Relaxed structures from a DFT study of the reaction Ge (adatom) + Si (top layer) → Ge (top layer) + Si (adatom) (incorporation of an adatom) on clean Si(001)-2×1, strained by +1.5% in its plane

They can include metastable forms and reference structures, such as a clean host or a free molecule. Learned potentials proposed many of the starting structures, and made any amorphous part.

A slab (GeH32Si112), relaxed in r2SCAN+rVV10 with the first 64 atoms held:
145
Lattice="15.6054 0 0 0 15.6054 0 0 0 22.5" pbc="T T F"
H 1.951 0.807 6
H 5.852 0.807 6
H 9.753 0.807 6
H 13.655 0.807 6
H 1.951 3.094 6
H 5.852 3.094 6
H 9.753 3.094 6
H 13.655 3.094 6
H 1.951 4.708 6
H 5.852 4.708 6
H 9.753 4.708 6
H 13.655 4.708 6
H 1.951 6.996 6
H 5.852 6.996 6
H 9.753 6.996 6
H 13.655 6.996 6
H 1.951 8.61 6
H 5.852 8.61 6
H 9.753 8.61 6
H 13.655 8.61 6
H 1.951 10.897 6
H 5.852 10.897 6
H 9.753 10.897 6
H 13.655 10.897 6
H 1.951 12.511 6
H 5.852 12.511 6
H 9.753 12.511 6
H 13.655 12.511 6
H 1.951 14.798 6
H 5.852 14.798 6
H 9.753 14.798 6
H 13.655 14.798 6
Si 1.951 1.951 6.955
Si 5.852 1.951 6.955
Si 9.753 1.951 6.955
Si 13.655 1.951 6.955
Si 1.951 5.852 6.955
Si 5.852 5.852 6.955
Si 9.753 5.852 6.955
Si 13.655 5.852 6.955
Si 1.951 9.753 6.955
Si 5.852 9.753 6.955
Si 9.753 9.753 6.955
Si 13.655 9.753 6.955
Si 1.951 13.655 6.955
Si 5.852 13.655 6.955
Si 9.753 13.655 6.955
Si 13.655 13.655 6.955
Si 0 1.951 8.3
Si 3.901 1.951 8.3
Si 7.803 1.951 8.3
Si 11.704 1.951 8.3
Si 0 5.852 8.3
Si 3.901 5.852 8.3
Si 7.803 5.852 8.3
Si 11.704 5.852 8.3
Si 0 9.753 8.3
Si 3.901 9.753 8.3
Si 7.803 9.753 8.3
Si 11.704 9.753 8.3
Si 0 13.655 8.3
Si 3.901 13.655 8.3
Si 7.803 13.655 8.3
Si 11.704 13.655 8.3
Si 3.962 0.001 9.638
Si 3.917 3.901 9.641
Si 11.721 3.908 9.65
Si 15.541 3.902 9.64
Si 0 7.793 9.625
Si 3.96 7.801 9.631
Si 7.782 7.8 9.641
Si 11.761 7.803 9.634
Si 3.912 11.708 9.638
Si 7.74 11.704 9.644
Si 11.71 11.7 9.649
Si 15.555 11.714 9.62
Si 7.755 3.909 9.653
Si 7.798 15.601 9.658
Si 11.757 15.602 9.651
Si 15.578 15.601 9.656
Si 1.918 3.897 10.877
Si 9.738 3.919 10.917
Si 1.985 7.802 10.877
Si 9.779 7.811 10.881
Si 1.915 11.709 10.874
Si 9.711 11.714 10.909
Si 1.981 15.603 10.879
Si 9.791 15.58 10.924
Si 13.7 7.778 11.043
Si 13.649 11.733 11.046
Si 5.876 0.001 11.085
Si 5.825 3.897 11.086
Si 13.626 3.896 11.094
Si 5.867 7.802 11.075
Si 5.812 11.717 11.077
Si 13.664 15.585 11.113
Si 1.95 1.949 12.187
Si 9.761 1.952 12.203
Si 1.952 5.85 12.181
Si 9.776 5.894 12.229
Si 9.678 9.743 12.192
Si 1.936 9.756 12.177
Si 1.944 13.654 12.19
Si 9.777 13.634 12.262
Si 13.724 9.755 12.352
Si 13.652 1.945 12.493
Si 5.852 1.951 12.487
Si 5.83 5.853 12.473
Si 13.674 5.857 12.484
Si 5.796 9.758 12.451
Si 13.625 13.627 12.527
Si 5.844 13.662 12.485
Si 11.661 9.769 13.468
Si 3.784 1.847 13.715
Si 11.591 1.839 13.729
Si 0.117 2.046 13.714
Si 7.924 2.043 13.708
Si 0.126 5.742 13.712
Si 7.89 5.768 13.709
Si 3.774 5.957 13.716
Si 3.757 9.658 13.702
Si 0.1 9.857 13.699
Si 7.822 9.903 13.701
Si 0.107 13.541 13.715
Si 7.896 13.551 13.725
Si 3.778 13.758 13.716
Si 11.638 5.967 13.766
Si 11.567 13.599 13.814
Si 2.901 3.899 14.441
Si 0.984 7.806 14.426
Si 8.64 7.865 14.397
Si 2.884 11.71 14.44
Si 0.991 15.594 14.442
Si 8.786 15.585 14.436
Si 10.721 3.907 14.463
Si 10.945 7.963 14.908
Si 10.78 11.566 14.87
Si 3.22 -0.001 15.128
Si 0.672 3.895 15.132
Si 8.49 3.913 15.085
Si 3.211 7.811 15.122
Si 0.651 11.694 15.13
Si 11.002 15.566 15.077
Si 8.396 11.697 15.151
Ge 12.179 9.846 15.928

A slab (GeH32Si112), relaxed in r2SCAN+rVV10 with the first 64 atoms held:
145
Lattice="15.6054 0 0 0 15.6054 0 0 0 22.5" pbc="T T F"
H 1.951 0.807 6
H 5.852 0.807 6
H 9.753 0.807 6
H 13.655 0.807 6
H 1.951 3.094 6
H 5.852 3.094 6
H 9.753 3.094 6
H 13.655 3.094 6
H 1.951 4.708 6
H 5.852 4.708 6
H 9.753 4.708 6
H 13.655 4.708 6
H 1.951 6.996 6
H 5.852 6.996 6
H 9.753 6.996 6
H 13.655 6.996 6
H 1.951 8.61 6
H 5.852 8.61 6
H 9.753 8.61 6
H 13.655 8.61 6
H 1.951 10.897 6
H 5.852 10.897 6
H 9.753 10.897 6
H 13.655 10.897 6
H 1.951 12.511 6
H 5.852 12.511 6
H 9.753 12.511 6
H 13.655 12.511 6
H 1.951 14.798 6
H 5.852 14.798 6
H 9.753 14.798 6
H 13.655 14.798 6
Si 1.951 1.951 6.955
Si 5.852 1.951 6.955
Si 9.753 1.951 6.955
Si 13.655 1.951 6.955
Si 1.951 5.852 6.955
Si 5.852 5.852 6.955
Si 9.753 5.852 6.955
Si 13.655 5.852 6.955
Si 1.951 9.753 6.955
Si 5.852 9.753 6.955
Si 9.753 9.753 6.955
Si 13.655 9.753 6.955
Si 1.951 13.655 6.955
Si 5.852 13.655 6.955
Si 9.753 13.655 6.955
Si 13.655 13.655 6.955
Si 0 1.951 8.3
Si 3.901 1.951 8.3
Si 7.803 1.951 8.3
Si 11.704 1.951 8.3
Si 0 5.852 8.3
Si 3.901 5.852 8.3
Si 7.803 5.852 8.3
Si 11.704 5.852 8.3
Si 0 9.753 8.3
Si 3.901 9.753 8.3
Si 7.803 9.753 8.3
Si 11.704 9.753 8.3
Si 0 13.655 8.3
Si 3.901 13.655 8.3
Si 7.803 13.655 8.3
Si 11.704 13.655 8.3
Si 3.965 -0.001 9.64
Si 15.589 0.001 9.641
Si 15.544 3.9 9.638
Si 3.952 7.793 9.621
Si 7.797 7.806 9.648
Si 11.767 7.803 9.644
Si 15.595 7.799 9.638
Si 3.902 11.713 9.625
Si 7.748 11.704 9.635
Si 11.725 11.707 9.641
Si 15.547 11.707 9.631
Si 7.786 15.599 9.65
Si 3.929 3.906 9.656
Si 7.75 3.905 9.65
Si 11.708 3.906 9.658
Si 11.751 15.597 9.654
Si 1.983 0.004 10.877
Si 1.92 3.903 10.879
Si 9.714 3.925 10.923
Si 1.986 7.798 10.875
Si 9.795 7.789 10.906
Si 1.916 11.705 10.877
Si 9.729 11.691 10.883
Si 9.769 15.583 10.918
Si 5.859 7.775 11.047
Si 5.808 11.729 11.043
Si 5.88 0.006 11.094
Si 13.682 0.005 11.086
Si 5.842 3.922 11.112
Si 13.631 3.902 11.086
Si 13.694 7.791 11.078
Si 13.64 11.705 11.076
Si 9.744 1.947 12.202
Si 1.952 1.952 12.187
Si 1.957 5.853 12.19
Si 1.966 9.751 12.177
Si 9.832 9.756 12.189
Si 9.732 13.606 12.232
Si 1.95 13.657 12.181
Si 9.732 5.87 12.262
Si 5.785 9.753 12.353
Si 5.855 1.958 12.493
Si 13.654 1.952 12.487
Si 13.661 5.846 12.486
Si 5.883 5.88 12.527
Si 13.71 9.751 12.451
Si 5.832 13.651 12.483
Si 13.677 13.656 12.474
Si 7.851 9.742 13.467
Si 3.785 1.855 13.714
Si 11.581 1.864 13.708
Si 0.117 2.055 13.716
Si 7.915 2.065 13.73
Si 0.122 5.75 13.715
Si 3.795 5.965 13.715
Si 11.61 5.965 13.729
Si 11.683 9.614 13.701
Si 3.803 9.651 13.699
Si 0.144 9.849 13.702
Si 0.128 13.55 13.715
Si 11.619 13.746 13.713
Si 3.775 13.765 13.712
Si 7.941 5.908 13.813
Si 7.868 13.543 13.766
Si 1.001 0.004 14.441
Si 2.911 3.913 14.442
Si 10.723 3.929 14.437
Si 1.018 7.797 14.44
Si 2.917 11.701 14.428
Si 10.869 11.653 14.404
Si 8.784 15.604 14.465
Si 8.733 7.942 14.866
Si 8.563 11.548 14.907
Si 3.229 0.007 15.132
Si 0.681 3.903 15.128
Si 8.506 3.944 15.079
Si 3.251 7.813 15.128
Si 0.69 11.696 15.121
Si 11.017 15.601 15.088
Si 11.116 7.82 15.161
Ge 7.334 9.658 15.927

A slab (GeH32Si112), relaxed in r2SCAN+rVV10 with the first 64 atoms held:
145
Lattice="15.6054 0 0 0 15.6054 0 0 0 22.5" pbc="T T F"
H 1.951 0.807 6
H 5.852 0.807 6
H 9.753 0.807 6
H 13.655 0.807 6
H 1.951 3.094 6
H 5.852 3.094 6
H 9.753 3.094 6
H 13.655 3.094 6
H 1.951 4.708 6
H 5.852 4.708 6
H 9.753 4.708 6
H 13.655 4.708 6
H 1.951 6.996 6
H 5.852 6.996 6
H 9.753 6.996 6
H 13.655 6.996 6
H 1.951 8.61 6
H 5.852 8.61 6
H 9.753 8.61 6
H 13.655 8.61 6
H 1.951 10.897 6
H 5.852 10.897 6
H 9.753 10.897 6
H 13.655 10.897 6
H 1.951 12.511 6
H 5.852 12.511 6
H 9.753 12.511 6
H 13.655 12.511 6
H 1.951 14.798 6
H 5.852 14.798 6
H 9.753 14.798 6
H 13.655 14.798 6
Si 1.951 1.951 6.955
Si 5.852 1.951 6.955
Si 9.753 1.951 6.955
Si 13.655 1.951 6.955
Si 1.951 5.852 6.955
Si 5.852 5.852 6.955
Si 9.753 5.852 6.955
Si 13.655 5.852 6.955
Si 1.951 9.753 6.955
Si 5.852 9.753 6.955
Si 9.753 9.753 6.955
Si 13.655 9.753 6.955
Si 1.951 13.655 6.955
Si 5.852 13.655 6.955
Si 9.753 13.655 6.955
Si 13.655 13.655 6.955
Si 0 1.951 8.3
Si 3.901 1.951 8.3
Si 7.803 1.951 8.3
Si 11.704 1.951 8.3
Si 0 5.852 8.3
Si 3.901 5.852 8.3
Si 7.803 5.852 8.3
Si 11.704 5.852 8.3
Si 0 9.753 8.3
Si 3.901 9.753 8.3
Si 7.803 9.753 8.3
Si 11.704 9.753 8.3
Si 0 13.655 8.3
Si 3.901 13.655 8.3
Si 7.803 13.655 8.3
Si 11.704 13.655 8.3
Si 3.962 -0.001 9.636
Si 7.789 0.002 9.648
Si 11.762 0.001 9.644
Si 15.585 0.001 9.648
Si 3.916 3.899 9.639
Si 7.747 3.905 9.645
Si 11.716 3.901 9.647
Si 15.549 3.897 9.63
Si 3.967 7.803 9.639
Si 7.784 7.801 9.644
Si 11.761 7.802 9.64
Si 15.593 7.804 9.643
Si 3.921 11.702 9.647
Si 7.74 11.704 9.639
Si 11.722 11.706 9.639
Si 15.544 11.705 9.638
Si 1.982 -0.001 10.879
Si 9.786 0.013 10.894
Si 1.919 3.899 10.876
Si 9.726 3.918 10.902
Si 1.987 7.803 10.88
Si 9.781 7.803 10.883
Si 1.919 11.703 10.879
Si 9.725 11.712 10.871
Si 13.674 0.003 11.097
Si 5.82 3.894 11.08
Si 13.637 3.886 11.067
Si 5.878 7.797 11.094
Si 13.681 7.802 11.081
Si 5.83 11.695 11.098
Si 13.627 11.71 11.085
Si 5.874 15.6 11.085
Si 1.944 1.95 12.186
Si 9.738 1.965 12.209
Si 1.956 5.849 12.182
Si 9.722 5.872 12.213
Si 1.954 9.754 12.189
Si 9.724 9.759 12.167
Si 1.947 13.653 12.185
Si 9.742 13.659 12.192
Si 13.688 5.832 12.447
Si 5.841 1.943 12.474
Si 13.645 1.958 12.495
Si 5.849 5.835 12.477
Si 5.87 9.743 12.505
Si 13.664 9.756 12.477
Si 5.848 13.652 12.486
Si 13.649 13.655 12.493
Si 3.78 1.845 13.711
Si 11.574 1.888 13.735
Si 0.112 2.054 13.716
Si 7.887 2.069 13.72
Si 0.126 5.741 13.707
Si 7.903 5.784 13.71
Si 3.787 5.948 13.708
Si 11.639 5.901 13.673
Si 3.791 9.647 13.718
Si 11.57 9.74 13.669
Si 7.963 9.821 13.72
Si 0.119 9.857 13.718
Si 0.115 13.55 13.716
Si 7.909 13.557 13.719
Si 3.78 13.754 13.713
Si 11.577 13.774 13.721
Si 0.994 0 14.439
Si 8.763 0.021 14.439
Si 2.902 3.898 14.438
Si 0.995 7.799 14.435
Si 2.903 11.699 14.442
Si 10.645 3.926 14.477
Si 10.654 11.747 14.463
Si 8.445 7.786 14.869
Si 11.019 7.804 14.904
Si 10.996 0.023 15.112
Si 0.673 3.899 15.133
Si 3.222 7.795 15.122
Si 0.674 11.704 15.134
Si 8.436 11.697 15.134
Si 3.222 15.603 15.125
Si 8.401 3.924 15.164
Ge 9.705 6.784 16.609

A slab (GeH32Si112), relaxed in r2SCAN+rVV10 with the first 64 atoms held:
145
Lattice="15.6054 0 0 0 15.6054 0 0 0 22.5" pbc="T T F"
H 1.951 0.807 6
H 5.852 0.807 6
H 9.753 0.807 6
H 13.655 0.807 6
H 1.951 3.094 6
H 5.852 3.094 6
H 9.753 3.094 6
H 13.655 3.094 6
H 1.951 4.708 6
H 5.852 4.708 6
H 9.753 4.708 6
H 13.655 4.708 6
H 1.951 6.996 6
H 5.852 6.996 6
H 9.753 6.996 6
H 13.655 6.996 6
H 1.951 8.61 6
H 5.852 8.61 6
H 9.753 8.61 6
H 13.655 8.61 6
H 1.951 10.897 6
H 5.852 10.897 6
H 9.753 10.897 6
H 13.655 10.897 6
H 1.951 12.511 6
H 5.852 12.511 6
H 9.753 12.511 6
H 13.655 12.511 6
H 1.951 14.798 6
H 5.852 14.798 6
H 9.753 14.798 6
H 13.655 14.798 6
Si 1.951 1.951 6.955
Si 5.852 1.951 6.955
Si 9.753 1.951 6.955
Si 13.655 1.951 6.955
Si 1.951 5.852 6.955
Si 5.852 5.852 6.955
Si 9.753 5.852 6.955
Si 13.655 5.852 6.955
Si 1.951 9.753 6.955
Si 5.852 9.753 6.955
Si 9.753 9.753 6.955
Si 13.655 9.753 6.955
Si 1.951 13.655 6.955
Si 5.852 13.655 6.955
Si 9.753 13.655 6.955
Si 13.655 13.655 6.955
Si 0 1.951 8.3
Si 3.901 1.951 8.3
Si 7.803 1.951 8.3
Si 11.704 1.951 8.3
Si 0 5.852 8.3
Si 3.901 5.852 8.3
Si 7.803 5.852 8.3
Si 11.704 5.852 8.3
Si 0 9.753 8.3
Si 3.901 9.753 8.3
Si 7.803 9.753 8.3
Si 11.704 9.753 8.3
Si 0 13.655 8.3
Si 3.901 13.655 8.3
Si 7.803 13.655 8.3
Si 11.704 13.655 8.3
Si 3.914 0.001 9.642
Si 15.544 0.003 9.634
Si 3.966 3.901 9.639
Si 7.788 3.901 9.643
Si 11.764 3.901 9.642
Si 15.588 3.901 9.646
Si 3.913 7.801 9.642
Si 7.749 7.805 9.645
Si 15.544 7.8 9.634
Si 3.963 11.704 9.635
Si 7.785 11.704 9.637
Si 11.771 11.704 9.637
Si 15.592 11.704 9.641
Si 7.749 15.604 9.645
Si 11.709 7.806 9.653
Si 11.709 15.602 9.653
Si 1.916 0 10.88
Si 1.986 3.901 10.878
Si 9.783 3.902 10.884
Si 1.916 7.802 10.88
Si 9.715 7.825 10.919
Si 1.987 11.703 10.877
Si 9.784 11.704 10.869
Si 9.715 15.583 10.919
Si 5.826 0.011 11.079
Si 13.632 0.009 11.077
Si 5.882 3.902 11.089
Si 13.68 3.901 11.094
Si 5.826 7.792 11.078
Si 13.631 7.794 11.077
Si 5.879 11.704 11.079
Si 13.689 11.704 11.085
Si 1.951 1.951 12.186
Si 9.752 1.95 12.194
Si 1.951 5.851 12.187
Si 9.752 5.852 12.195
Si 1.958 9.755 12.186
Si 9.76 9.798 12.216
Si 9.759 13.611 12.217
Si 1.957 13.652 12.185
Si 13.651 1.95 12.491
Si 5.852 1.953 12.487
Si 5.852 5.851 12.487
Si 13.651 5.853 12.491
Si 5.855 9.747 12.463
Si 13.675 9.738 12.466
Si 5.855 13.661 12.463
Si 13.675 13.67 12.465
Si 0.118 1.847 13.715
Si 7.917 1.847 13.719
Si 11.58 2.05 13.721
Si 3.785 2.058 13.714
Si 3.785 5.748 13.713
Si 11.581 5.753 13.722
Si 0.117 5.955 13.716
Si 7.916 5.956 13.72
Si 0.121 9.647 13.71
Si 7.92 9.727 13.71
Si 3.797 9.857 13.709
Si 11.622 9.853 13.692
Si 3.796 13.552 13.707
Si 11.623 13.555 13.692
Si 7.92 13.682 13.711
Si 0.121 13.76 13.709
Si 2.909 0.001 14.432
Si 1 3.901 14.439
Si 2.909 7.804 14.435
Si 10.707 7.819 14.425
Si 0.992 11.704 14.429
Si 10.707 15.589 14.425
Si 8.802 3.902 14.45
Si 9.076 11.705 14.962
Si 0.683 -0.001 15.127
Si 3.228 3.903 15.133
Si 11.027 3.901 15.129
Si 0.682 7.803 15.13
Si 8.485 7.841 15.068
Si 3.231 11.705 15.124
Si 8.485 15.568 15.069
Ge 6.839 11.702 15.224
Si 11.393 11.705 15.207

A slab (GeH32Si112), relaxed in r2SCAN+rVV10 with the first 64 atoms held:
145
Lattice="15.6054 0 0 0 15.6054 0 0 0 22.5" pbc="T T F"
H 1.951 0.807 6
H 5.852 0.807 6
H 9.753 0.807 6
H 13.655 0.807 6
H 1.951 3.094 6
H 5.852 3.094 6
H 9.753 3.094 6
H 13.655 3.094 6
H 1.951 4.708 6
H 5.852 4.708 6
H 9.753 4.708 6
H 13.655 4.708 6
H 1.951 6.996 6
H 5.852 6.996 6
H 9.753 6.996 6
H 13.655 6.996 6
H 1.951 8.61 6
H 5.852 8.61 6
H 9.753 8.61 6
H 13.655 8.61 6
H 1.951 10.897 6
H 5.852 10.897 6
H 9.753 10.897 6
H 13.655 10.897 6
H 1.951 12.511 6
H 5.852 12.511 6
H 9.753 12.511 6
H 13.655 12.511 6
H 1.951 14.798 6
H 5.852 14.798 6
H 9.753 14.798 6
H 13.655 14.798 6
Si 1.951 1.951 6.955
Si 5.852 1.951 6.955
Si 9.753 1.951 6.955
Si 13.655 1.951 6.955
Si 1.951 5.852 6.955
Si 5.852 5.852 6.955
Si 9.753 5.852 6.955
Si 13.655 5.852 6.955
Si 1.951 9.753 6.955
Si 5.852 9.753 6.955
Si 9.753 9.753 6.955
Si 13.655 9.753 6.955
Si 1.951 13.655 6.955
Si 5.852 13.655 6.955
Si 9.753 13.655 6.955
Si 13.655 13.655 6.955
Si 0 1.951 8.3
Si 3.901 1.951 8.3
Si 7.803 1.951 8.3
Si 11.704 1.951 8.3
Si 0 5.852 8.3
Si 3.901 5.852 8.3
Si 7.803 5.852 8.3
Si 11.704 5.852 8.3
Si 0 9.753 8.3
Si 3.901 9.753 8.3
Si 7.803 9.753 8.3
Si 11.704 9.753 8.3
Si 0 13.655 8.3
Si 3.901 13.655 8.3
Si 7.803 13.655 8.3
Si 11.704 13.655 8.3
Si 7.737 -0.001 9.641
Si 11.72 0.001 9.64
Si 3.954 3.904 9.65
Si 11.762 3.902 9.64
Si 3.906 7.807 9.649
Si 7.751 7.792 9.618
Si 11.713 7.799 9.637
Si 15.544 7.803 9.641
Si 3.957 11.704 9.631
Si 7.808 11.712 9.627
Si 11.76 11.704 9.634
Si 15.587 11.707 9.641
Si 3.918 15.598 9.649
Si 7.776 3.909 9.661
Si 15.604 3.906 9.657
Si 15.56 15.596 9.655
Si 9.721 0.004 10.875
Si 1.991 3.93 10.925
Si 9.784 3.916 10.892
Si 1.907 7.796 10.907
Si 9.716 7.799 10.873
Si 1.977 11.69 10.882
Si 9.789 11.695 10.89
Si 1.938 15.583 10.921
Si 5.846 7.773 11.043
Si 5.897 11.732 11.033
Si 5.821 0.003 11.097
Si 13.627 0.002 11.084
Si 5.857 3.923 11.113
Si 13.68 3.898 11.081
Si 13.617 7.788 11.07
Si 13.671 11.704 11.072
Si 1.96 1.95 12.202
Si 9.751 1.953 12.186
Si 9.739 5.87 12.209
Si 9.728 9.736 12.194
Si 1.882 9.762 12.2
Si 1.979 13.605 12.234
Si 9.753 13.658 12.183
Si 1.97 5.877 12.263
Si 5.931 9.759 12.335
Si 13.603 9.746 12.442
Si 13.655 1.949 12.485
Si 5.849 1.957 12.493
Si 13.654 5.843 12.474
Si 5.819 5.881 12.527
Si 5.87 13.645 12.485
Si 13.63 13.653 12.47
Si 3.878 9.74 13.463
Si 0.122 1.858 13.705
Si 7.918 1.854 13.712
Si 3.788 2.062 13.728
Si 11.587 2.052 13.711
Si 11.599 5.763 13.715
Si 0.091 5.963 13.724
Si 7.895 5.966 13.731
Si 0.014 9.599 13.701
Si 7.884 9.651 13.713
Si 11.572 9.829 13.7
Si 11.577 13.545 13.716
Si 0.083 13.732 13.704
Si 7.927 13.764 13.712
Si 3.76 5.924 13.817
Si 3.838 13.523 13.778
Si 10.705 0 14.442
Si 0.975 3.926 14.438
Si 8.786 3.918 14.425
Si 0.817 11.637 14.41
Si 8.778 11.694 14.412
Si 10.714 7.792 14.473
Si 2.924 15.591 14.464
Si 2.951 7.963 14.878
Si 3.13 11.52 14.913
Si 8.477 0.006 15.127
Si 3.191 3.948 15.065
Si 11.016 3.908 15.111
Si 11.007 11.683 15.11
Si 0.691 15.589 15.073
Si 0.568 7.81 15.164
Ge 8.395 7.815 15.303
Si 4.307 9.66 15.832

A slab (GeH32Si112), relaxed in r2SCAN+rVV10 with the first 64 atoms held:
145
Lattice="15.6054 0 0 0 15.6054 0 0 0 22.5" pbc="T T F"
H 1.951 0.807 6
H 5.852 0.807 6
H 9.753 0.807 6
H 13.655 0.807 6
H 1.951 3.094 6
H 5.852 3.094 6
H 9.753 3.094 6
H 13.655 3.094 6
H 1.951 4.708 6
H 5.852 4.708 6
H 9.753 4.708 6
H 13.655 4.708 6
H 1.951 6.996 6
H 5.852 6.996 6
H 9.753 6.996 6
H 13.655 6.996 6
H 1.951 8.61 6
H 5.852 8.61 6
H 9.753 8.61 6
H 13.655 8.61 6
H 1.951 10.897 6
H 5.852 10.897 6
H 9.753 10.897 6
H 13.655 10.897 6
H 1.951 12.511 6
H 5.852 12.511 6
H 9.753 12.511 6
H 13.655 12.511 6
H 1.951 14.798 6
H 5.852 14.798 6
H 9.753 14.798 6
H 13.655 14.798 6
Si 1.951 1.951 6.955
Si 5.852 1.951 6.955
Si 9.753 1.951 6.955
Si 13.655 1.951 6.955
Si 1.951 5.852 6.955
Si 5.852 5.852 6.955
Si 9.753 5.852 6.955
Si 13.655 5.852 6.955
Si 1.951 9.753 6.955
Si 5.852 9.753 6.955
Si 9.753 9.753 6.955
Si 13.655 9.753 6.955
Si 1.951 13.655 6.955
Si 5.852 13.655 6.955
Si 9.753 13.655 6.955
Si 13.655 13.655 6.955
Si 0 1.951 8.3
Si 3.901 1.951 8.3
Si 7.803 1.951 8.3
Si 11.704 1.951 8.3
Si 0 5.852 8.3
Si 3.901 5.852 8.3
Si 7.803 5.852 8.3
Si 11.704 5.852 8.3
Si 0 9.753 8.3
Si 3.901 9.753 8.3
Si 7.803 9.753 8.3
Si 11.704 9.753 8.3
Si 0 13.655 8.3
Si 3.901 13.655 8.3
Si 7.803 13.655 8.3
Si 11.704 13.655 8.3
Si 15.578 0.003 9.649
Si 3.92 3.9 9.636
Si 7.756 3.901 9.644
Si 11.728 3.901 9.633
Si 15.569 3.889 9.614
Si 3.95 7.807 9.627
Si 7.772 7.803 9.641
Si 11.739 7.796 9.649
Si 15.598 7.812 9.627
Si 3.922 11.705 9.648
Si 15.535 11.701 9.646
Si 3.953 15.604 9.628
Si 7.797 0.008 9.655
Si 11.756 0.009 9.651
Si 7.767 11.697 9.665
Si 11.712 11.701 9.657
Si 9.786 0.028 10.93
Si 1.926 3.899 10.875
Si 9.743 3.922 10.892
Si 1.979 7.806 10.877
Si 9.747 7.812 10.908
Si 1.916 11.703 10.878
Si 9.745 11.674 10.949
Si 1.978 15.602 10.875
Si 13.664 3.868 11.028
Si 13.69 7.827 11.044
Si 13.669 0.007 11.106
Si 5.827 3.907 11.073
Si 5.851 7.819 11.067
Si 5.832 11.698 11.095
Si 13.616 11.691 11.105
Si 5.865 15.597 11.065
Si 1.951 1.948 12.179
Si 9.823 2.01 12.24
Si 1.937 5.851 12.177
Si 9.685 5.856 12.212
Si 1.943 9.754 12.189
Si 1.951 13.654 12.183
Si 9.78 13.658 12.221
Si 13.736 5.839 12.331
Si 9.736 9.717 12.278
Si 5.804 1.943 12.444
Si 5.797 5.865 12.443
Si 13.659 1.969 12.502
Si 13.636 9.729 12.51
Si 5.854 9.751 12.494
Si 5.84 13.663 12.477
Si 13.656 13.653 12.495
Si 11.689 5.84 13.464
Si 3.77 1.843 13.716
Si 7.859 1.971 13.67
Si 0.125 2.058 13.708
Si 0.099 5.749 13.695
Si 3.761 5.963 13.701
Si 7.807 6.026 13.707
Si 3.78 9.644 13.71
Si 7.898 9.69 13.744
Si 0.107 9.855 13.712
Si 0.12 13.552 13.714
Si 7.908 13.603 13.703
Si 3.779 13.756 13.714
Si 11.603 13.751 13.74
Si 11.619 1.983 13.801
Si 11.592 9.572 13.809
Si 0.995 0.001 14.441
Si 8.878 0.007 14.436
Si 2.892 3.906 14.426
Si 8.7 4.013 14.375
Si 0.974 7.8 14.433
Si 2.902 11.696 14.436
Si 10.747 11.673 14.466
Si 11.006 4.042 14.906
Si 10.741 7.592 14.923
Si 8.52 11.672 14.89
Si 11.081 0.042 15.098
Si 0.664 3.91 15.117
Si 3.205 7.8 15.123
Si 0.673 11.702 15.128
Si 3.224 15.601 15.132
Ge 8.298 7.817 15.283
Si 12.158 5.931 15.817
